Relaxed surfaces of Sc2C (P-3m1)

Miller indices refer to the conventional cell with roughly a = 3.3 Å, c = 5.7 Å. A slab's termination, or an adsorbate's site, needn't be the most stable one. Unless it was free, the lattice is the bulk crystal's, which may come from another functional.

A (0001) slab (2 C and 4 Sc atoms), relaxed in r2SCAN:
6
Lattice="3.338 0 0 -1.669 2.8908 0 0 0 22.9635" pbc="T T F"
Sc 1.669 0.964 7.524
C 0 0 8.665
Sc 0 1.927 9.956
Sc 1.669 0.964 13.008
C 0 0 14.298
Sc 0 1.927 15.439

A (01-11) slab (10 C and 20 Sc atoms), relaxed in r2SCAN:
30
Lattice="3.338 0 0 0 12.6245 0 0 0 25.7695" pbc="T T F"
Sc 1.669 6.068 7.586
Sc 0 12.381 7.586
C 1.669 1.168 7.869
C 0 7.48 7.869
Sc 0 2.727 8.06
Sc 1.669 9.039 8.06
Sc 1.669 1.07 10.097
Sc 0 7.382 10.097
C 0 2.617 10.322
C 1.669 8.929 10.322
Sc 1.669 4.149 10.594
Sc 0 10.461 10.594
Sc 0 2.445 12.607
Sc 1.669 8.758 12.607
C 1.669 3.972 12.885
C 0 10.284 12.885
Sc 0 5.498 13.163
Sc 1.669 11.81 13.163
Sc 1.669 3.794 15.176
Sc 0 10.106 15.176
C 0 5.326 15.448
C 1.669 11.639 15.448
Sc 0 0.561 15.673
Sc 1.669 6.873 15.673
Sc 0 5.216 17.71
Sc 1.669 11.529 17.71
C 0 0.463 17.901
C 1.669 6.775 17.901
Sc 1.669 1.875 18.184
Sc 0 8.187 18.184

A (01-13) slab (14 C and 28 Sc atoms), relaxed in r2SCAN:
42
Lattice="3.338 0 0 0 20.6588 0 0 0 25.3342" pbc="T T F"
Sc 0 8.627 7.569
Sc 1.669 18.957 7.569
C 1.669 7.207 8.095
C 0 17.536 8.095
Sc 0 5.81 8.548
Sc 1.669 16.139 8.548
Sc 0 0.785 9.061
Sc 1.669 11.115 9.061
C 0 9.715 9.514
C 1.669 20.045 9.514
Sc 1.669 8.191 10.125
Sc 0 18.52 10.125
Sc 1.669 3.299 10.624
Sc 0 13.629 10.624
C 0 1.821 11.043
C 1.669 12.15 11.043
Sc 1.669 0.335 11.629
Sc 0 10.665 11.629
Sc 0 5.709 12.146
Sc 1.669 16.039 12.146
C 1.669 4.233 12.667
C 0 14.562 12.667
Sc 0 2.756 13.188
Sc 1.669 13.085 13.188
Sc 1.669 8.13 13.705
Sc 0 18.459 13.705
C 0 6.645 14.291
C 1.669 16.974 14.291
Sc 1.669 5.166 14.71
Sc 0 15.495 14.71
Sc 1.669 0.275 15.21
Sc 0 10.604 15.21
C 1.669 9.079 15.82
C 0 19.409 15.82
Sc 0 7.68 16.274
Sc 1.669 18.009 16.274
Sc 0 2.655 16.786
Sc 1.669 12.985 16.786
C 1.669 1.259 17.239
C 0 11.588 17.239
Sc 1.669 10.167 17.766
Sc 0 20.497 17.766

A (02-23) slab (20 C and 40 Sc atoms), relaxed in r2SCAN with the first 18 atoms held:
60
Lattice="3.338 0 0 0 28.3663 0 0 0 26.3627" pbc="T T F"
Sc 0 8.184 12.025
C 1.669 9.743 12.038
Sc 1.669 22.367 12.025
C 0 23.926 12.038
Sc 0 11.302 12.05
Sc 1.669 25.485 12.05
Sc 1.669 1.976 13.169
C 0 3.535 13.181
Sc 1.669 5.094 13.194
Sc 0 16.159 13.169
C 1.669 17.718 13.181
Sc 0 19.278 13.194
Sc 1.669 9.951 14.312
C 0 11.51 14.325
Sc 1.669 13.07 14.338
Sc 0 24.134 14.312
C 1.669 25.694 14.325
Sc 0 27.253 14.338
Sc 0 4.7 7.596
C 1.669 6.181 7.58
Sc 0 7.692 7.555
Sc 1.669 1.48 8.648
Sc 0 12.638 8.658
C 1.669 14.13 8.694
Sc 0 15.638 8.683
Sc 1.669 26.836 8.706
C 0 28.28 8.729
C 0 8.008 9.736
Sc 0 20.623 9.745
Sc 1.669 6.42 9.819
Sc 1.669 9.568 9.788
C 1.669 22.07 9.822
Sc 0 23.653 9.767
Sc 0 0.197 10.939
C 1.669 1.758 10.895
Sc 0 3.322 10.891
Sc 1.669 14.361 10.938
C 0 15.964 10.869
Sc 1.669 17.518 10.921
Sc 0 6.873 15.424
Sc 1.669 17.919 15.441
Sc 1.669 21.075 15.425
Sc 0 3.748 15.472
C 1.669 5.312 15.468
C 0 19.472 15.494
Sc 1.669 0.65 16.544
C 1.669 13.367 16.54
Sc 0 11.783 16.596
Sc 0 14.814 16.617
Sc 1.669 25.868 16.575
C 0 27.428 16.626
C 0 7.157 17.633
Sc 1.669 5.59 17.715
Sc 1.669 8.6 17.657
Sc 0 19.799 17.68
C 1.669 21.306 17.669
Sc 0 22.798 17.705
C 1.669 0.889 18.783
Sc 0 2.37 18.767
Sc 0 27.744 18.807

A (02-23) slab (10 C and 20 Sc atoms), relaxed in r2SCAN with the first 12 atoms held:
30
Lattice="3.338 0 0 -1.669 14.1831 0 0 0 25.219" pbc="T T F"
Sc 0 0.208 10.881
C 1.669 1.768 10.894
Sc 0 3.327 10.907
Sc 0 8.184 12.025
C 1.669 9.743 12.038
Sc 0 11.302 12.05
Sc 1.669 1.976 13.169
C 0 3.535 13.181
Sc 1.669 5.094 13.194
Sc 1.669 9.951 14.312
C 0 11.51 14.325
Sc 1.669 13.07 14.338
Sc 0 4.705 7.577
C 1.669 6.183 7.573
Sc 0 7.698 7.552
Sc 1.669 1.512 8.623
Sc 0 12.667 8.6
C 1.669 14.109 8.673
C 0 8.004 9.736
Sc 1.669 6.415 9.813
Sc 1.669 9.559 9.784
Sc 0 3.719 15.435
Sc 0 6.863 15.406
C 1.669 5.274 15.483
C 1.669 13.352 16.545
Sc 1.669 0.611 16.619
Sc 0 11.766 16.596
C 0 7.095 17.645
Sc 1.669 8.573 17.642
Sc 1.669 5.58 17.667

A (01-12) slab (12 C and 24 Sc atoms), relaxed in r2SCAN with the first 18 atoms held:
36
Lattice="3.338 0 0 0 16.1139 0 0 0 27.3973" pbc="T T F"
Sc 1.669 5.694 11.477
Sc 1.669 13.751 11.477
C 0 4.149 11.685
C 0 12.206 11.685
Sc 1.669 2.603 11.894
Sc 1.669 10.66 11.894
Sc 0 7.768 13.49
Sc 0 15.825 13.49
C 1.669 6.223 13.699
C 1.669 14.28 13.699
Sc 0 4.678 13.907
Sc 0 12.735 13.907
Sc 1.669 1.786 15.503
Sc 1.669 9.843 15.503
C 0 0.24 15.712
C 0 8.297 15.712
Sc 1.669 6.752 15.921
Sc 1.669 14.809 15.921
Sc 1.669 1.424 7.535
C 0 16.055 7.803
Sc 1.669 14.594 8.028
Sc 0 3.586 9.485
Sc 0 11.633 9.482
C 1.669 2.126 9.649
C 1.669 10.059 9.752
Sc 0 8.635 9.875
Sc 0 0.512 9.97
Sc 0 3.877 17.427
Sc 0 11.868 17.522
C 1.669 10.444 17.646
C 1.669 2.264 17.749
Sc 0 0.804 17.913
Sc 0 8.87 17.915
Sc 1.669 5.909 19.369
C 0 4.448 19.594
Sc 1.669 2.966 19.862

A (01-13) slab (14 C and 28 Sc atoms), relaxed in r2SCAN:
42
Lattice="3.338 0 0 0 20.6588 0 0 0 26.9046" pbc="T T F"
Sc 1.669 18.484 7.599
C 0 17.08 8.165
Sc 1.669 15.666 8.564
Sc 0 0.336 8.964
Sc 1.669 11.613 9.261
C 1.669 19.603 9.531
C 0 10.116 9.621
Sc 1.669 8.686 9.947
Sc 0 18.12 10.178
Sc 1.669 2.887 10.342
C 0 1.528 10.888
Sc 0 13.872 10.98
C 1.669 12.379 11.341
Sc 1.669 0.04 11.579
Sc 0 5.606 11.772
Sc 0 10.858 11.756
C 1.669 4.113 12.2
Sc 1.669 16.158 12.579
Sc 0 2.641 12.91
C 0 14.704 13.089
Sc 1.669 8.03 13.383
Sc 1.669 13.192 13.522
C 0 6.518 13.815
Sc 0 18.58 13.995
Sc 1.669 5.064 14.326
C 1.669 17.109 14.704
Sc 0 10.363 15.149
Sc 0 15.616 15.132
Sc 1.669 0.523 15.325
C 1.669 8.843 15.563
Sc 0 7.35 15.925
C 0 19.694 16.017
Sc 1.669 18.335 16.563
Sc 0 3.102 16.726
Sc 1.669 12.536 16.958
C 0 11.105 17.283
C 1.669 1.619 17.373
Sc 1.669 9.609 17.644
Sc 0 0.226 17.941
Sc 1.669 5.556 18.34
C 0 4.142 18.74
Sc 1.669 2.737 19.305

A (10-12) slab (12 C and 24 Sc atoms), relaxed in r2SCAN:
36
Lattice="3.338 0 0 0 16.1139 0 0 0 30.0818" pbc="T T F"
Sc 0 15.664 8.614
Sc 1.669 3.075 9.426
C 1.669 14.498 9.388
Sc 1.669 12.286 9.594
C 0 3.476 10.746
C 0 12.106 11.038
Sc 0 14.339 11.068
Sc 0 9.901 11.38
Sc 0 1.476 11.668
Sc 1.669 3.992 12.322
Sc 1.669 12.161 12.702
C 1.669 9.836 12.858
C 1.669 1.849 13.124
Sc 1.669 7.605 13.344
Sc 1.669 15.75 13.716
Sc 0 9.996 14.488
Sc 0 2.093 14.694
C 0 7.724 14.82
C 0 15.966 15.261
Sc 0 5.483 15.387
Sc 0 13.693 15.594
Sc 1.669 7.94 16.366
Sc 1.669 16.085 16.738
C 1.669 5.727 16.958
C 1.669 13.854 17.224
Sc 1.669 11.529 17.38
Sc 1.669 3.584 17.759
Sc 0 6.1 18.413
Sc 0 13.789 18.701
Sc 0 9.351 19.014
C 0 11.584 19.044
C 0 4.1 19.336
Sc 1.669 11.404 20.488
Sc 1.669 4.501 20.656
C 1.669 9.192 20.694
Sc 0 8.026 21.468

A (10-12) slab (18 C and 36 Sc atoms), relaxed in r2SCAN:
54
Lattice="3.338 0 0 0 16.1139 0 0 0 36.1218" pbc="T T F"
Sc 0 15.613 8.602
Sc 1.669 3.128 9.385
C 1.669 14.435 9.364
Sc 1.669 12.214 9.572
C 0 3.525 10.703
C 0 12.026 11.012
Sc 0 14.274 11.041
Sc 0 9.821 11.435
Sc 0 1.497 11.59
Sc 1.669 4.022 12.284
Sc 1.669 12.11 12.673
C 1.669 9.805 12.907
C 1.669 1.872 13.039
Sc 1.669 7.615 13.511
Sc 1.669 15.745 13.633
Sc 0 2.074 14.621
Sc 0 10.019 14.557
C 0 7.793 14.989
C 0 15.935 15.129
Sc 0 5.559 15.499
Sc 0 13.646 15.515
Sc 1.669 7.983 16.589
Sc 1.669 16.047 16.668
C 1.669 5.765 17.042
C 1.669 13.776 17.054
Sc 1.669 3.532 17.517
Sc 1.669 11.538 17.507
Sc 0 5.929 18.614
Sc 0 13.935 18.605
C 0 3.691 19.068
C 0 11.702 19.08
Sc 0 1.42 19.454
Sc 0 9.484 19.533
Sc 1.669 3.82 20.607
Sc 1.669 11.907 20.623
C 1.669 1.531 20.993
C 1.669 9.674 21.133
Sc 1.669 15.393 21.501
Sc 1.669 7.448 21.565
Sc 0 1.721 22.489
Sc 0 9.852 22.611
C 0 15.594 23.083
C 0 7.662 23.214
Sc 0 5.357 23.449
Sc 0 13.444 23.838
Sc 1.669 15.97 24.532
Sc 1.669 7.646 24.687
Sc 1.669 3.193 25.081
C 1.669 5.441 25.11
C 1.669 13.942 25.418
Sc 0 5.252 26.55
Sc 0 14.339 26.737
C 0 3.032 26.758
Sc 1.669 1.854 27.52

A (10-10) slab (8 C and 16 Sc atoms), relaxed in r2SCAN:
24
Lattice="3.338 0 0 0 11.2229 0 0 0 25.4994" pbc="T T F"
Sc 0 4.22 7.644
Sc 0 9.831 7.644
C 1.669 5.321 8.444
C 1.669 10.932 8.444
Sc 0 1.063 9.32
Sc 0 6.674 9.32
Sc 1.669 4.263 10.435
Sc 1.669 9.874 10.435
C 0 5.552 11.293
C 0 11.164 11.293
Sc 1.669 1.206 12.222
Sc 1.669 6.817 12.222
Sc 0 4.406 13.277
Sc 0 10.017 13.277
C 1.669 0.059 14.206
C 1.669 5.67 14.206
Sc 0 1.348 15.065
Sc 0 6.96 15.065
Sc 1.669 4.549 16.18
Sc 1.669 10.16 16.18
C 0 0.29 17.056
C 0 5.902 17.056
Sc 1.669 1.392 17.855
Sc 1.669 7.003 17.855

A (02-21) slab (8 C and 16 Sc atoms), relaxed in r2SCAN:
24
Lattice="3.338 0 0 -1.669 11.5892 0 0 0 25.9525" pbc="T T F"
Sc 1.669 10.851 7.674
C 1.669 0.529 8.182
Sc 0 2.04 8.754
Sc 1.669 5.321 8.977
C 0 6.638 9.558
Sc 1.669 8.125 10.029
Sc 0 11.526 10.362
C 0 1.381 10.9
Sc 1.669 2.843 11.497
Sc 0 6.102 11.715
C 1.669 7.581 12.257
Sc 0 9 12.844
Sc 0 0.76 13.108
C 1.669 2.18 13.696
Sc 0 3.658 14.238
Sc 1.669 6.918 14.455
C 0 8.379 15.053
Sc 1.669 9.824 15.59
Sc 1.669 1.635 15.924
C 0 3.122 16.394
Sc 1.669 4.439 16.975
Sc 0 7.721 17.198
C 1.669 9.232 17.77
Sc 0 10.498 18.278

A (10-11) slab (10 C and 20 Sc atoms), relaxed in r2SCAN:
30
Lattice="3.338 0 0 0 12.6245 0 0 0 30.5852" pbc="T T F"
Sc 0 10.489 7.613
C 1.669 11.012 8.848
Sc 0 2.813 10.059
Sc 1.669 9.179 10.107
Sc 0 11.822 10.269
C 1.669 3.433 11.273
C 0 9.831 11.456
Sc 1.669 1.58 12.545
Sc 0 4.251 12.663
Sc 0 7.95 12.741
Sc 1.669 10.571 12.889
C 0 2.353 13.912
C 1.669 8.603 14.088
Sc 0 0.361 15.087
Sc 1.669 3.022 15.312
Sc 1.669 6.648 15.274
Sc 0 9.308 15.499
C 1.669 1.067 16.497
C 0 7.317 16.674
Sc 1.669 11.723 17.696
Sc 0 1.72 17.845
Sc 0 5.419 17.922
Sc 1.669 8.09 18.04
C 0 12.464 19.129
C 1.669 6.237 19.313
Sc 0 10.472 20.316
Sc 1.669 0.491 20.479
Sc 0 6.857 20.526
C 1.669 11.282 21.737
Sc 0 11.805 22.972

A (03-31) slab (22 C and 44 Sc atoms), relaxed in r2SCAN:
66
Lattice="3.338 0 0 0 34.1614 0 0 0 27.6609" pbc="T T F"
Sc 0 7.555 8.165
C 1.669 8.785 8.793
Sc 0 1.883 8.98
Sc 1.669 30.496 9.014
Sc 0 10.205 9.508
C 1.669 3.143 9.625
C 0 31.707 9.641
Sc 1.669 24.801 9.874
Sc 0 19.232 10.034
Sc 0 4.598 10.231
Sc 1.669 33.188 10.298
C 0 26.076 10.489
C 1.669 20.452 10.641
Sc 0 13.544 10.816
Sc 1.669 7.97 10.912
Sc 1.669 27.543 11.08
Sc 0 21.951 11.252
C 1.669 14.81 11.502
C 0 9.383 11.567
Sc 1.669 2.411 11.733
Sc 0 30.958 11.762
Sc 0 16.272 12.055
Sc 1.669 10.79 12.284
C 0 3.826 12.39
C 1.669 32.373 12.422
Sc 0 25.378 12.601
Sc 1.669 19.765 12.774
Sc 1.669 5.22 13.1
Sc 0 33.759 13.146
C 1.669 26.792 13.249
C 0 21.183 13.407
Sc 1.669 14.14 13.609
Sc 0 8.564 13.716
Sc 0 28.193 13.945
Sc 1.669 22.617 14.051
C 0 15.574 14.254
C 1.669 9.965 14.412
Sc 0 2.998 14.514
Sc 1.669 31.537 14.561
Sc 1.669 16.991 14.887
Sc 0 11.379 15.06
C 1.669 4.384 15.239
C 0 32.931 15.271
Sc 1.669 25.967 15.377
Sc 0 20.484 15.606
Sc 1.669 0.184 15.928
Sc 0 5.799 15.899
C 0 27.374 16.094
C 1.669 21.947 16.159
Sc 0 14.806 16.409
Sc 1.669 9.214 16.58
Sc 1.669 28.786 16.749
Sc 0 23.212 16.845
C 1.669 16.304 17.02
C 0 10.681 17.172
Sc 1.669 3.568 17.363
Sc 0 32.159 17.43
Sc 0 17.525 17.627
Sc 1.669 11.956 17.787
C 0 5.05 18.02
C 1.669 33.614 18.036
Sc 0 26.552 18.153
Sc 1.669 6.26 18.647
Sc 0 0.712 18.681
C 1.669 27.971 18.868
Sc 0 29.202 19.496

A (03-31) slab (22 C and 44 Sc atoms), relaxed in r2SCAN:
66
Lattice="3.338 0 0 0 34.1614 0 0 0 26.8309" pbc="T T F"
Sc 0 4.601 7.669
C 1.669 5.82 8.284
Sc 1.669 16.158 8.64
Sc 0 33.181 8.56
Sc 0 7.277 8.981
C 1.669 0.241 9.164
C 0 17.378 9.253
Sc 1.669 10.529 9.465
Sc 0 27.628 9.562
Sc 0 1.721 9.802
Sc 1.669 18.836 9.949
C 1.669 28.854 10.145
C 0 11.797 10.15
Sc 1.669 5.046 10.408
Sc 0 22.078 10.472
Sc 1.669 13.239 10.74
Sc 0 30.343 10.759
C 0 6.443 11.063
C 1.669 23.345 11.154
Sc 1.669 33.686 11.303
Sc 0 16.608 11.374
Sc 0 24.791 11.721
Sc 1.669 7.851 11.778
C 0 0.941 11.938
C 1.669 18.004 12.034
Sc 0 11.086 12.257
Sc 1.669 28.184 12.297
Sc 1.669 2.326 12.656
Sc 0 19.412 12.741
C 1.669 12.517 12.915
C 0 29.593 12.908
Sc 0 5.644 13.212
Sc 1.669 22.659 13.267
Sc 0 13.883 13.619
Sc 1.669 31.029 13.564
C 1.669 7.01 13.915
C 0 24.095 13.923
Sc 0 0.115 14.09
Sc 1.669 17.201 14.175
Sc 1.669 25.505 14.534
Sc 0 8.44 14.574
C 1.669 1.523 14.797
C 0 18.586 14.892
Sc 1.669 11.676 15.053
Sc 0 28.897 15.11
Sc 0 2.919 15.457
Sc 1.669 20.002 15.528
C 1.669 30.343 15.677
C 0 13.084 15.768
Sc 1.669 6.287 16.091
Sc 0 23.345 16.072
Sc 1.669 14.481 16.423
Sc 0 31.611 16.359
C 0 7.73 16.681
C 1.669 24.835 16.686
Sc 1.669 0.691 16.882
Sc 0 17.806 17.029
Sc 0 26.061 17.269
Sc 1.669 8.998 17.366
C 0 2.148 17.578
C 1.669 19.286 17.667
Sc 0 12.25 17.85
Sc 1.669 3.369 18.191
Sc 0 20.507 18.271
C 1.669 13.707 18.546
Sc 0 14.926 19.162

A (11-23) slab (18 C and 36 Sc atoms), relaxed in r2SCAN with the first 26 atoms held:
54
Lattice="5.7815 0 0 0 15.041 0 0 0 28.9857" pbc="T T F"
C 2.891 7.263 12.002
C 0 14.783 12.002
Sc 3.854 5.237 12.431
Sc 0.964 12.757 12.431
Sc 1.927 0.657 12.818
Sc 4.818 8.178 12.818
C 0 6.152 13.248
C 2.891 13.672 13.248
Sc 0.964 4.126 13.677
Sc 3.854 11.646 13.677
Sc 1.927 7.066 14.064
Sc 4.818 14.587 14.064
C 2.891 5.041 14.493
C 0 12.561 14.493
Sc 3.854 3.015 14.922
Sc 0.964 10.535 14.922
Sc 4.818 5.955 15.309
Sc 1.927 13.476 15.309
C 0 3.929 15.738
C 2.891 11.45 15.738
Sc 0.964 1.903 16.167
Sc 3.854 9.424 16.167
Sc 1.927 4.844 16.554
Sc 4.818 12.365 16.554
C 2.891 2.818 16.983
C 0 10.339 16.983
Sc 1.089 2.419 7.601
C 2.888 2.918 8.489
Sc 3.831 1.046 8.756
Sc 4.607 3.973 9.104
C 5.768 2.02 9.442
Sc 0.946 0.008 9.953
Sc 3.984 7.543 10.049
Sc 1.896 2.895 10.439
C 2.878 0.798 10.75
C 0.009 8.15 10.893
Sc 0.955 6.264 11.221
Sc 3.845 13.892 11.213
Sc 1.745 9.21 11.486
Sc 4.814 1.801 11.605
Sc 3.859 0.76 17.381
Sc 1.146 8.392 17.499
Sc 4.827 3.709 17.772
Sc 1.936 11.338 17.764
C 2.882 9.452 18.092
C 0.013 1.763 18.236
Sc 0.995 14.707 18.547
Sc 4.689 10.058 18.936
Sc 1.945 2.552 19.033
C 2.904 0.54 19.543
Sc 4.065 13.629 19.882
Sc 4.841 1.514 20.23
C 0.003 14.684 20.497
Sc 1.802 0.141 21.385

A (02-21) slab (12 C and 24 Sc atoms, net moment 0.5 μB), relaxed in r2SCAN:
36
Lattice="3.338 0 0 1.669 11.5892 0 0 0 32.7745" pbc="T T F"
Sc 3.338 0.728 8.423
Sc 1.669 6.425 8.844
C 1.669 1.918 9.101
C 3.338 7.672 9.532
Sc 3.338 3.373 9.822
Sc 1.669 9.108 10.19
Sc 1.669 1.061 11.175
Sc 3.338 6.859 11.603
C 3.338 2.453 11.9
C 1.669 8.254 12.31
Sc 1.669 3.807 12.69
Sc 3.338 9.628 13.088
Sc 3.338 1.491 13.986
Sc 1.669 7.331 14.404
C 1.669 2.872 14.758
C 3.338 8.685 15.163
Sc 3.338 4.219 15.529
Sc 1.669 10.064 15.943
Sc 1.669 1.905 16.832
Sc 3.338 7.754 17.248
C 3.338 3.288 17.612
C 1.669 9.104 18.019
Sc 1.669 4.637 18.368
Sc 3.338 10.482 18.788
Sc 3.338 2.341 19.687
Sc 1.669 8.171 20.09
C 1.669 3.718 20.462
C 3.338 9.526 20.879
Sc 3.338 5.112 21.166
Sc 1.669 10.919 21.599
Sc 1.669 2.866 22.583
Sc 3.338 8.613 22.957
C 3.338 4.305 23.239
C 1.669 10.066 23.676
Sc 1.669 5.552 23.922
Sc 3.338 11.258 24.352

A (21-33) slab (22 C and 44 Sc atoms), relaxed in r2SCAN:
66
Lattice="8.8314 0 0 1.2616 12.9973 0 0 0 24.3555" pbc="T T F"
Sc 1.966 6.152 7.633
Sc 2.597 12.651 7.633
Sc 2.455 2.571 7.744
Sc 3.085 9.07 7.744
C 3.107 0.668 8.447
C 3.737 7.166 8.447
Sc 8.195 2.107 8.625
Sc 7.575 5.273 8.636
Sc 8.826 8.605 8.625
Sc 8.206 11.772 8.636
C 6.408 3.248 9.132
C 7.039 9.746 9.132
C 8.769 0.002 9.279
C 9.4 6.501 9.279
Sc 4.493 5.077 9.365
Sc 5.124 11.576 9.365
Sc 4.975 1.557 9.459
Sc 5.606 8.056 9.459
Sc 1.884 0.895 10.331
Sc 1.327 4.492 10.31
C 6.329 6.091 10.252
Sc 2.515 7.393 10.331
Sc 1.958 10.991 10.31
C 6.96 12.59 10.252
Sc 7.585 0.303 11.241
Sc 6.93 3.929 11.226
Sc 8.215 6.802 11.241
Sc 7.56 10.428 11.226
C 3.208 5.418 11.254
C 3.839 11.917 11.254
Sc 3.752 3.424 12.189
C 8.831 4.845 12.178
Sc 5.08 6.267 12.167
Sc 4.382 9.922 12.189
C 9.462 11.344 12.178
Sc 5.711 12.766 12.167
Sc 0.616 2.889 13.115
C 5.624 4.273 13.101
Sc 1.902 5.762 13.13
Sc 1.247 9.388 13.115
C 6.254 10.771 13.101
Sc 2.533 12.26 13.13
Sc 6.317 2.297 14.025
Sc 7.504 5.198 14.046
Sc 6.947 8.796 14.025
Sc 8.135 11.697 14.046
C 2.502 3.6 14.104
C 3.133 10.098 14.104
Sc 3.225 1.635 14.897
Sc 3.856 8.134 14.897
Sc 4.338 4.613 14.991
Sc 4.969 11.112 14.991
C 8.263 3.19 15.076
C 8.894 9.688 15.076
C 2.424 6.443 15.223
C 3.054 12.942 15.223
Sc 8.837 1.085 15.73
Sc 1.256 4.418 15.719
Sc 9.468 7.584 15.73
Sc 1.887 10.916 15.719
C 5.094 2.524 15.908
C 5.725 9.023 15.908
Sc 5.746 0.621 16.612
Sc 6.377 7.119 16.612
Sc 6.865 3.539 16.722
Sc 7.496 10.037 16.722

A (11-22) slab (16 C and 32 Sc atoms, net moment 1.6 μB), relaxed in r2SCAN with the first 18 atoms held:
48
Lattice="5.7815 0 0 0 13.0584 0 0 0 26.3751" pbc="T T F"
C 2.891 5.676 11.126
C 2.891 12.205 11.126
Sc 4.818 0.2 11.753
Sc 4.818 6.73 11.753
Sc 3.854 3.769 11.934
Sc 3.854 10.298 11.934
C 0 4.823 12.561
C 0 11.352 12.561
Sc 1.927 5.876 13.188
Sc 1.927 12.406 13.188
Sc 0.964 2.916 13.368
Sc 0.964 9.445 13.368
C 2.891 3.969 13.995
C 2.891 10.499 13.995
Sc 4.818 5.023 14.622
Sc 4.818 11.552 14.622
Sc 3.854 2.063 14.803
Sc 3.854 8.592 14.803
Sc 1.994 9.293 7.728
Sc 1.174 12.85 7.728
Sc 1.05 6.326 7.792
C 2.844 7.433 8.335
C 2.91 0.715 8.428
Sc 4.626 1.872 8.92
Sc 4.77 8.443 8.99
Sc 3.813 5.509 9.115
Sc 3.87 11.958 9.084
C 0.014 0.074 9.56
C 5.753 6.537 9.641
Sc 1.931 1.065 10.34
Sc 1.905 7.624 10.413
Sc 0.955 4.62 10.511
Sc 0.997 11.142 10.477
C 5.775 9.585 15.325
C 0.027 3.091 15.529
Sc 1.782 10.782 16.04
Sc 1.969 4.105 16.055
Sc 1.019 1.114 16.257
Sc 0.983 7.792 16.258
C 5.629 12.322 16.595
C 3.01 2.138 16.826
C 2.908 8.855 16.946
Sc 4.821 10.086 17.339
Sc 4.701 3.33 17.414
Sc 3.97 0.242 17.525
Sc 4.109 7.12 17.766
C 0.049 8.353 18.144
Sc 1.897 9.022 18.854
